Crystal record: Sc2Ir3Pb2 (R3m)

This crystal was modelled from Sc2Ir3Sn2 (R3m; itself a constructed crystal) by replacing Sn by Pb.

How was it computed?
Structure relaxed by r2SCAN in our DFT code. Also run on that structure: PBEsol+SOC (our DFT code). Relaxed separately: the hybrid HSE06 (our DFT code) and PBEsol (VASP).

Computing times, on virtual CPUs of a shared Intel Xeon server
Method | k-points | One run
r2SCAN (our DFT code) | 10×10×10 | 3.5 min on 2 CPUs
PBEsol (VASP) | 10×10×10 | not given
PBEsol+SOC (our DFT code) | 10×10×10 | 4.6 min on 2 CPUs
v2-sregTM (VASP) | 10×10×10 | not given
r2SCAN+SOC (our DFT code) | 10×10×10 | 3.9 min on 4 CPUs
HSE06 (our DFT code) | 8×8×8 | 4.1 min on 8 CPUs
One run is the wall time to compute the 7-atom cell from scratch, at fixed geometry with those k-points, plus any analysis of its bands, orbitals and charges, which differs between methods.

HSE06 tends to make a metal's bands too wide and its moments too large, so a GGA is often nearer to measurement. The density of states is a broadened average over interpolated bands, and can be 20% or more from the value at the Fermi level itself.

Where are the atoms?
{"space_group": "R3m (No. 160, hexagonal axes)", "abc_angstrom": [4.583, 4.583, 22.154], "angles": [90, 90, 120], "sites": [["Sc", "3a", 0, 0, 0.0002], ["Sc", "3a", 0, 0, 0.5092], ["Pb", "3a", 0, 0, 0.747], ["Pb", "3a", 0, 0, 0.2575], ["Ir", "3a", 0, 0, 0.8755], ["Ir", "3a", 0, 0, 0.3834], ["Ir", "3a", 0, 0, 0.128]]}

What does the calculation predict?
Property | Method and value
Formation energy (eV/atom) | r2SCAN gives −0.549, HSE06 gives −0.632, PBEsol gives −0.449
Volume per atom (Å³) | r2SCAN gives 19.19, HSE06 gives 18.99, PBEsol gives 18.89
Density of states at E_F (states/eV per atom) | r2SCAN gives 0.32, HSE06 gives 0.26, PBEsol gives 0.36, PBEsol+SOC gives 0.39

It has no band gap in r2SCAN, and the states at the Fermi level are mainly Sc d, Ir d and Pb p. It has none in HSE06 either.

What is known of its stability?
At 0 K, the machine-learned potential MACE-MPA-0 finds no imaginary vibration in a supercell of 56 atoms.